Relaxed point defects in CsRh2Al9 (P6/mmm)

Each is one defect in a periodic cell, named by the atoms that it adds and removes. Nearby atoms may have rearranged, and its site needn't be the most stable one. Unless it was free, the lattice is the bulk crystal's, which may come from another functional.

One interstitial H atom (Al18Cs2HRh4), relaxed in r2SCAN with the lattice free:
25
Lattice="0 0 -8.1386 -4.0759 -7.1375 0 -8.1518 0 0" pbc="T T T"
Rh -8.158 -4.779 -8.063
Al -6.121 -3.564 -8.099
Al -2.045 -3.573 -8.099
Rh -4.082 -2.358 -8.063
Cs -8.097 0 -8.051
Al -6.73 -5.599 -6.036
Al -9.588 -5.406 -6.036
Al -4.025 -4.072 -6.036
Al -8.101 -3.065 -6.036
Al -5.512 -1.731 -6.036
Al -2.654 -1.538 -6.036
H -5.989 0 -6.036
Rh -8.158 -4.779 -4.01
Al -6.121 -3.564 -3.974
Al -2.045 -3.573 -3.974
Rh -4.082 -2.358 -4.01
Cs -8.097 0 -4.022
Al -3.933 0 -3.874
Al -9.579 -5.599 -1.967
Al -6.677 -5.535 -1.967
Al -4.091 -4.048 -1.967
Al -8.167 -3.089 -1.967
Al -2.601 -1.602 -1.967
Al -5.503 -1.538 -1.967
Al -3.933 0 -0.06
